Relaxed structures: amorphous Al77Y12K11 oxide

A learned potential made each cell by melting and quenching, and DFT then relaxed it at 0 K.

A cell of the glass, with its volume free (Al32K5O58Y5), relaxed in r2SCAN+rVV10:
100
Lattice="10.9673 0 0 0 10.9673 0 0 0 10.9673" pbc="T T T"
Al 8.279 3 0.175
Al 0.927 6.418 0.262
O 6.918 1.928 0.42
K 6.534 8.921 0.547
Al 0.089 1.994 0.615
O 10.294 7.153 0.6
Y 0.134 9.392 0.557
O 4.382 0.465 0.883
Al 7.047 5.474 0.931
Al 3.427 9.902 1.114
O 9.666 2.942 1.177
O 1.373 5.243 1.439
O 7.741 6.933 1.395
O 3.892 6.234 1.583
Y 5.142 2.409 1.724
O 1.828 10.317 1.687
O 9.506 9.115 2.03
O 6.686 4.223 2.114
Al 9.241 7.272 2.117
O 0.793 1.841 2.177
O 4.197 8.977 2.333
Al 2.772 5.215 2.602
Y 10.918 3.898 2.882
Al 1.627 0.545 3.004
O 9.882 5.851 3.065
O 4.302 4.03 3.241
Al 4.254 7.41 3.159
O 5.837 6.558 3.385
Al 8.541 9.588 3.45
O 3.129 1.324 3.518
O 5.84 1.526 3.452
O 6.799 9.399 3.526
O 1.913 4 3.622
Al 5.889 4.818 3.621
O 2.845 6.524 3.839
K 8.044 2.483 3.94
Y 4.958 10.627 3.886
O 8.633 7.844 3.981
O 9 0.046 4.237
Al 3.184 2.953 4.205
Al 6.623 7.809 4.441
O 0.967 10.657 4.402
Al 9.716 6.647 4.661
O 0.348 7.397 4.81
O 4.829 8.292 4.793
O 10.523 2.954 4.959
O 6.554 4.425 5.163
Al 0.806 9.087 5.192
Al 1.993 6.683 5.4
Y 10.095 0.75 5.819
O 9.24 5.443 5.847
O 2.339 8.447 5.776
O 3.253 3.064 5.94
O 7.118 7.149 5.965
O 4.388 10.643 5.967
Al 10.526 4.273 6.102
O 1.092 5.151 6.094
Al 3.981 8.974 6.209
Al 7.199 5.461 6.444
O 10.62 9.463 6.429
K 5.73 2.032 6.532
O 3.327 5.989 6.611
O 8.412 1.737 6.761
Al 2.575 4.408 6.775
K 2.387 0.798 7.121
O 10.384 3.628 7.793
O 4.29 8.339 7.831
K 7.192 8.946 7.835
Al 8.717 2.945 7.915
O 7.72 4.344 7.878
O 5.884 5.796 7.887
Al 4.371 6.598 7.896
O 10.607 0.327 8.141
Al 0.164 9.566 8.096
O 2.167 3.987 8.452
O 1.812 9.305 8.46
O 5.603 0.698 9.107
Al 0.487 4.221 9.054
Al 7.1 5.488 9.202
O 8.207 6.847 9.166
Al 2.884 8.343 9.437
O 10.27 8.756 9.407
Al 9.559 0.439 9.494
O 8.628 2.095 9.521
O 3.514 6.57 9.501
O 2.955 1.403 9.566
O 0.155 5.833 9.646
Al 9.755 7.107 9.799
Al 7.049 0.951 9.941
Al 2.64 3.028 9.93
O 8.087 10.554 9.851
Al 4.2 0.337 10.047
O 0.862 3.079 10.385
O 3.812 9.564 10.363
O 7.973 4.592 10.614
O 5.88 5.819 10.603
O 10.591 0.483 10.889
O 3.755 3.905 10.946
Al 4.17 5.652 10.911
O 1.782 7.924 10.913

A cell of the glass, with its volume free (Al33K4O59Y5), relaxed in r2SCAN+rVV10:
101
Lattice="10.684 0 0 0 10.684 0 0 0 10.684" pbc="T T T"
O 1.002 4.452 0.257
O 10.338 9.103 0.409
Y 5.564 9.535 0.353
Al 1.574 8.775 0.488
Al 4.87 2.316 0.561
O 7.421 0.452 0.71
O 3.565 8.541 0.732
O 4.29 0.673 0.831
O 8.638 3.558 0.828
Al 10.524 0.016 1.052
Al 6.742 6.471 1.07
O 1.312 7.163 1.208
Al 3.629 6.828 1.295
O 7.229 8.197 1.299
Y 9.729 7.175 1.369
O 1.584 10.371 1.366
Y 0.04 2.961 1.543
O 2.957 5.082 1.61
O 5.243 6.493 1.929
Al 2.969 0.53 2.065
O 4.957 3.017 2.11
O 7.967 5.76 2.069
O 2.303 2.197 2.22
Al 7.905 0.871 2.336
O 9.696 0.915 2.325
Al 3.317 3.634 2.534
Al 8.029 4.042 2.454
Al 1.637 6.011 2.582
O 7.304 2.405 2.891
Al 7.636 8.631 3.043
O 2.984 7.088 3.106
O 9.347 8.521 3.151
O 7.059 10.283 3.236
O 0.018 6.336 3.299
O 3.574 10.184 3.339
O 9.546 3.817 3.558
O 1.609 4.462 3.648
Al 5.738 2.961 3.759
Al 2.803 8.681 3.947
O 4.156 4.079 4.056
O 6.838 4.391 4.162
Y 5.02 6.365 4.247
O 6.777 7.806 4.342
Al 10.463 7.902 4.444
O 1.157 9.007 4.401
Al 0.095 5.051 4.669
Y 5.413 10.084 4.815
O 5.276 1.658 4.853
K 10.553 1.077 5.045
Al 8.35 3.896 4.977
Al 2.671 4.016 5.084
O 4.097 8.285 5.074
O 0.644 6.62 5.638
O 2.767 2.388 5.743
O 9.236 5.213 5.665
O 9.195 8.006 5.792
O 8.398 2.519 5.974
O 3.275 5.412 5.991
O 1.093 4.197 6.136
Al 7.326 7.744 6.116
Al 4.395 1.795 6.466
O 5.878 6.532 6.522
O 6.659 9.288 6.628
Al 9.635 6.543 6.773
O 4.408 0.032 6.863
K 1.979 9.463 6.88
Al 1.644 5.879 7.028
Al 4.303 6.13 7.198
O 5.864 2.494 7.365
Al 1.885 2.978 7.364
Al 7.602 2.691 7.478
O 8.03 6.852 7.618
O 2.91 7.065 7.725
O 0.715 1.73 7.811
Al 5.507 9.746 7.852
O 3.52 2.474 7.976
O 0.165 6.292 8.029
O 5.046 5.025 8.345
Al 6.741 5.758 8.281
O 7.628 4.227 8.355
O 8.451 1.54 8.645
O 1.897 4.548 8.559
Al 4.907 3.282 8.746
K 9.068 8.986 8.811
Al 10.159 2.027 8.99
O 4.837 8.537 8.969
O 9.895 3.715 9.148
O 6.322 10.519 9.182
Al 3.26 7.813 9.315
Al 0.228 5.119 9.394
K 2.485 0.728 9.528
O 1.881 8.879 9.454
Al 7.214 1.161 9.84
O 6.081 2.494 9.998
Al 8.446 4.581 10.008
O 6.943 5.832 10.133
O 3.401 6.313 10.241
O 3.811 3.367 10.324
O 9.571 5.959 10.263
Al 2.682 4.699 10.351
O 10.626 1.357 10.562

A cell of the glass, with its volume free (Al32K5O58Y5), relaxed in r2SCAN+rVV10:
100
Lattice="10.7743 0 0 0 10.7743 0 0 0 10.7743" pbc="T T T"
O 9.671 3.699 0.053
Al 4.12 5.98 0.387
O 10.37 7.165 0.461
O 7.684 6.901 0.552
O 8.131 9.539 0.576
Al 5.971 0.755 0.716
O 1.997 2.976 0.765
O 5.183 7.238 0.898
Al 1.618 4.695 1.018
Al 9.649 8.72 0.989
K 3.28 9.051 1.016
Al 6.635 8.293 1.213
O 5.778 9.911 1.309
O 0.254 9.977 1.299
Y 9.223 5.463 1.45
O 7.617 3.651 1.646
O 2.861 5.816 1.617
O 5.797 1.65 2.239
O 0.46 4.988 2.324
O 9.75 8.455 2.807
Al 7.322 2.459 2.917
K 0.729 2.323 3.004
O 6.939 8.213 3.002
Al 0.325 9.549 2.991
K 5.817 5.795 3.16
O 1.793 8.696 3.229
O 8.205 0.963 3.29
O 8.505 6.13 3.324
Al 4.405 1.453 3.367
O 3.335 2.773 3.449
Y 1.749 6.433 3.442
O 3.97 10.492 3.452
Y 6.361 10.199 3.689
Al 8.484 7.875 3.968
O 7.62 3.447 4.322
Al 3.155 9.139 4.267
O 0.071 10.653 4.354
O 3.615 7.433 4.526
Al 9.079 0.245 4.643
O 5.576 1.604 4.683
O 8.156 9.56 4.796
Al 3.706 3.662 4.91
O 2.517 4.941 5.025
Y 9.089 4.998 5.035
O 0.052 3.585 5.266
O 5.197 4.441 5.324
O 9.135 7.18 5.526
O 1.157 6.781 5.633
Al 6.595 3.498 5.728
O 2.526 9.689 5.829
O 9.151 1.314 6.04
O 5.31 10.144 6.013
Al 0.833 10.207 6.037
Al 2.989 6.644 6.054
O 3.644 2.498 6.236
Al 5.038 1.166 6.32
Al 1.13 4.746 6.369
Al 10.556 2.39 6.574
Al 10.566 7.332 6.642
O 7.64 4.609 6.693
O 10.557 9.086 6.727
O 0.996 1.02 6.773
O 6.472 2.139 6.989
Al 3.963 9.576 7.024
O 10.273 5.374 7.063
O 3.878 7.769 7.165
K 7.54 8.698 7.21
Al 2.438 1.962 7.384
O 2.519 5.503 7.418
Al 8.104 1.556 7.49
O 1.154 3.284 7.486
O 3.708 0.554 7.569
O 9.328 2.89 7.976
Al 8.789 4.743 8.039
K 5.039 4.432 8.105
O 0.677 7.255 8.402
O 7.975 0.163 8.465
O 8.815 6.506 8.831
Al 4.516 7.734 8.843
Al 1.912 6.135 8.932
O 5.999 6.885 8.866
O 4.442 9.484 8.929
O 2.772 2.198 9.13
Al 3.592 0.305 9.352
O 7.52 4.437 9.532
Al 10.154 7.47 9.517
Y 0.472 2.862 9.674
Al 7.3 6.238 9.763
O 3.314 6.83 9.771
O 10.013 9.218 9.802
O 2.09 10.45 9.913
Al 8.584 0.04 10.087
O 10.171 0.966 10.144
O 1.257 5.011 10.085
Al 0.471 10.382 10.349
O 4.497 1.239 10.626
Al 3.518 2.797 10.638
O 7.454 1.44 10.739
O 4.393 4.301 10.676
Al 7.992 3.171 10.771

A cell of the glass, with its volume free (Al32K5O58Y5), relaxed in r2SCAN+rVV10:
100
Lattice="10.9912 0 0 0 10.9912 0 0 0 10.9912" pbc="T T T"
O 2.442 4.699 0.305
O 10.398 6.505 0.444
Al 6.94 9.484 0.381
Al 1.726 0.906 0.545
O 3.362 0.144 0.645
O 2.658 8.58 0.567
O 10.372 9.322 0.58
O 7.856 7.915 0.658
O 5.369 8.945 0.761
Al 7.117 1.523 0.913
Al 1.045 3.769 0.902
Y 1.622 6.741 1.134
Al 3.884 9.568 1.299
O 7.381 10.819 1.496
O 8.932 4.314 1.623
O 1.775 2.346 1.655
O 6.625 2.8 1.981
Al 10.019 5.648 1.96
O 1.06 0.007 2.199
O 0.603 4.93 2.192
Al 10.912 9.621 2.233
Al 7.537 7.105 2.279
K 4.254 3.757 2.376
O 6.571 5.655 2.358
Al 7.477 4.16 2.635
O 0.685 8.083 2.61
O 9.097 6.7 2.951
O 4.111 9.679 3.099
Al 1.277 1.491 3.151
O 7.104 8.528 3.158
Al 7.955 10.562 3.172
O 9.547 9.784 3.338
O 8.319 1.212 3.679
O 2.691 6.709 3.844
Al 5.657 9.153 3.88
O 0.083 2.393 3.957
O 2.672 1.149 4.237
Al 1.309 7.796 4.233
Al 9.404 2.367 4.326
O 8.303 3.861 4.256
Al 3.026 10.346 4.349
O 6.585 10.521 4.425
O 1.704 9.398 4.764
Y 9.203 8.099 4.875
K 1.126 4.696 5.068
O 5.196 7.946 5.087
Al 3.801 6.736 5.164
O 0.064 7.154 5.231
O 5.218 2.3 5.483
O 7.842 6.428 5.491
O 4.971 5.433 5.583
Y 7.116 1.178 5.719
Al 3.727 1.429 5.711
Al 8.414 4.793 5.802
O 4.012 10.672 5.807
O 9.216 1.89 6.03
Al 6.221 6.657 6.006
O 9.98 4.42 6.478
O 3.024 6.979 6.685
O 8.87 9.149 6.714
K 0.309 10.502 6.736
O 7.19 4.387 7.048
O 3.099 2.339 7.055
Y 4.957 3.767 7.128
Al 10.112 2.83 7.211
Y 5.08 9.536 7.398
O 6.946 10.838 7.471
O 5.796 7.304 7.566
K 0.027 6.706 7.851
O 0.379 1.899 8.023
Al 4.111 6.884 8.037
O 6.351 2.355 8.338
Al 8.453 9.779 8.317
Al 1.953 2.52 8.418
O 1.694 4.225 8.46
Al 7.59 3.598 8.602
O 9.136 2.81 8.653
O 4.635 0.156 8.784
O 4.183 5.304 8.825
O 9.58 0.065 8.923
O 3.912 8.4 8.906
Al 6.368 0.655 9.033
O 1.189 9.494 9.165
O 9.474 8.567 9.344
Al 2.554 5.153 9.589
Al 10.076 1.647 9.723
O 7.164 10.064 9.72
O 1.941 6.783 9.808
Al 2.414 8.483 9.783
Al 10.703 10.03 9.918
O 2.644 1.878 9.961
O 7.766 4.539 10.045
Al 4.114 0.942 10.245
O 0.274 0.647 10.633
K 5.961 6.321 10.575
O 5.799 1.279 10.717
O 10.739 3.341 10.767
O 8.572 1.93 10.974
Al 8.984 3.677 10.974
Al 9.486 7.908 10.95

A cell of the glass, with its volume free (Al33K4O59Y5), relaxed in r2SCAN+rVV10:
101
Lattice="10.7765 0 0 0 10.7765 0 0 0 10.7765" pbc="T T T"
O 8.224 5.067 0.176
O 6.557 7.241 0.3
O 5.329 4.548 0.505
Al 9.736 5.81 0.494
K 2.077 4.984 0.765
O 7.129 10.15 1.009
Y 7.112 1.641 1.066
O 1.801 7.712 1.138
O 10.705 9.783 1.09
O 9.311 1.383 1.384
O 4.19 7.979 1.446
Al 0.095 7.976 1.511
Al 5.777 7.476 1.819
K 3.262 0.898 1.913
O 10.46 6.179 2.043
Al 5.572 4.37 2.229
Al 9.911 0.029 2.323
O 6.899 3.245 2.586
Al 2.872 7.474 2.573
O 5.804 6.005 2.841
Al 6.97 10.037 2.753
O 1.714 3.02 2.969
O 4.417 3.311 3.023
O 2.951 5.795 2.969
O 5.958 0.708 3.106
K 9.448 3.693 3.146
O 6.548 8.373 3.158
O 10.575 8.333 3.275
O 0.351 0.579 3.427
Al 2.926 4.16 3.496
O 8.554 10.505 3.474
O 8.378 6.019 3.598
O 2.808 8.728 3.755
Al 6.102 2.325 3.91
Al 9.903 6.755 3.885
Al 6.92 6.744 4.052
Al 1.189 1.909 4.186
Y 1.121 9.573 4.566
O 7.576 1.882 5.021
O 0.257 5.862 5.086
Al 8.359 0.281 5.202
O 2.204 0.843 5.224
O 0.262 2.894 5.323
O 5.649 3.396 5.288
O 2.724 4.153 5.255
K 4.856 9.26 5.48
O 9.261 7.57 5.606
O 6.507 7.031 5.702
Al 1.07 4.515 5.955
O 7.493 9.777 5.97
Al 4.2 3.835 6.182
Al 7.201 3.1 6.35
O 9.767 0.472 6.372
Al 10.717 7.038 6.434
O 0.905 8.524 6.462
Al 7.849 8.152 6.57
O 7.651 4.79 6.69
Al 2.547 1.227 6.893
Al 10.371 2.251 6.879
O 3.631 2.538 7.189
O 4.61 5.269 7.229
O 1.848 5.686 7.249
O 3.464 7.989 7.187
Al 6.388 5.952 7.265
O 8.67 2.478 7.442
O 0.005 4.003 7.46
O 6.201 2.64 7.731
Al 2.104 8.914 7.684
O 1.077 1.681 7.816
O 2.927 10.517 7.811
Al 3.353 6.435 7.875
Al 9.109 10.515 7.919
O 6.933 7.503 8.033
O 9.078 8.777 8.035
O 10.383 6.471 8.114
O 7.503 0.063 8.567
Al 0.915 5.017 8.649
Y 8.752 4.446 8.659
Al 7.226 1.748 8.813
O 6.5 5.083 8.94
Al 10.223 7.943 9.061
O 0.933 8.902 9.081
Y 4.716 3.381 9.201
O 2.258 3.951 9.263
O 10.006 0.109 9.431
Al 1.817 2.276 9.364
Al 3.661 10.677 9.48
O 3.119 6.818 9.593
Y 6.81 9.022 9.726
O 3.391 1.596 9.753
O 4.691 9.311 9.784
O 8.481 2.463 9.945
O 5.96 1.787 10.111
O 10.661 4.864 10.099
Al 0.757 10.291 10.335
Al 9.845 1.535 10.504
O 0.834 1.51 10.603
Al 6.606 5.568 10.587
O 9.864 7.53 10.731
Al 3.214 8.229 10.709
O 2.498 9.989 10.651

A cell of the glass, with its volume free (Al32K5O58Y5), relaxed in r2SCAN+rVV10:
100
Lattice="10.8109 0 0 0 10.8109 0 0 0 10.8109" pbc="T T T"
O 6.139 8.031 0.019
O 1.471 0.648 0.069
K 3.078 6.256 0.294
O 4.595 1.165 0.354
Y 10.229 1.588 0.412
O 0.648 3.601 0.427
Al 3.152 0.13 0.496
O 3.948 3.801 0.613
O 3.891 9.28 0.587
O 6.183 5.501 0.908
Al 6.406 0.844 1.117
O 8.19 0.494 1.406
O 9.605 8.555 1.443
Al 5.333 8.7 1.447
Al 5.327 4.042 1.602
O 6.492 2.637 1.706
O 9.497 3.134 1.872
O 10.715 0.189 2.23
Al 0.337 3.684 2.167
K 1.576 8.596 2.192
Al 9.207 10.137 2.194
O 2.84 0.2 2.275
O 5.712 10.328 2.274
Y 9.32 6.547 2.378
O 4.83 7.355 2.485
Al 7.96 3.271 2.654
Al 6.287 6.121 2.687
O 0.384 5.316 2.767
O 7.823 5.069 2.881
Al 1.337 0.819 2.982
O 7.282 7.691 3.044
O 1.227 2.523 3.083
O 5.176 4.785 3.191
Al 4.288 10.706 3.274
Al 3.977 7.445 4.027
O 8.944 9.832 3.972
O 8.017 2.343 4.085
O 2.432 6.739 4.072
O 3.849 9.247 4.197
Al 0.896 6.012 4.323
O 10.381 7.204 4.323
Al 7.478 8.833 4.418
O 1.213 10.544 4.485
O 3.926 0.986 4.561
K 2.91 3.685 4.688
Al 10.327 10.302 5.041
K 5.686 2.943 5.113
O 5.005 7.294 5.45
O 6.393 9.929 5.417
Al 2.79 10.697 5.395
Al 8.714 2.207 5.615
O 7.973 7.706 5.661
O 10.131 1.079 5.841
O 0.846 5.077 5.767
Al 9.671 7.483 5.897
Al 4.913 8.992 6.053
O 10.198 9.125 6.382
O 9.136 3.637 6.476
O 2.287 1.119 6.637
O 7.429 1.703 6.702
O 3.403 9.662 6.668
Al 6.747 0.123 6.953
Al 10.513 4.547 7.016
O 6.345 4.589 7.022
Y 6.623 6.701 7.038
Al 0.605 1.392 7.07
O 9.759 6.269 7.142
O 3.547 4.286 7.233
K 2.557 6.906 7.344
O 0.742 3.057 7.568
O 5.745 8.599 7.599
O 5.227 0.482 7.783
Al 3.493 0.752 7.92
O 8.08 10.339 8.022
Al 4.999 4.521 8.139
Al 9.727 9.66 8.081
O 0.354 0.004 8.171
Al 2.271 3.68 8.238
Y 7.801 3.383 8.318
O 3.146 2.273 8.944
O 9.829 4.576 8.877
Al 9.314 6.348 8.927
O 9.516 8.105 8.905
O 4.976 6.096 8.986
O 1.687 5.077 9.14
O 7.596 6.088 9.116
O 3.052 10.443 9.241
O 5.673 3.316 9.265
Y 5.113 9.528 9.404
Al 1.305 10.262 9.603
Al 8.164 0.208 9.713
O 8.683 1.874 9.656
Al 0.267 4.852 10.122
O 9.696 10.21 10.119
Al 4.348 2.631 10.221
Al 6.24 6.382 10.207
O 1.082 8.667 10.25
O 6.599 10.778 10.354
Al 10.19 8.406 10.557
O 10.192 6.386 10.673
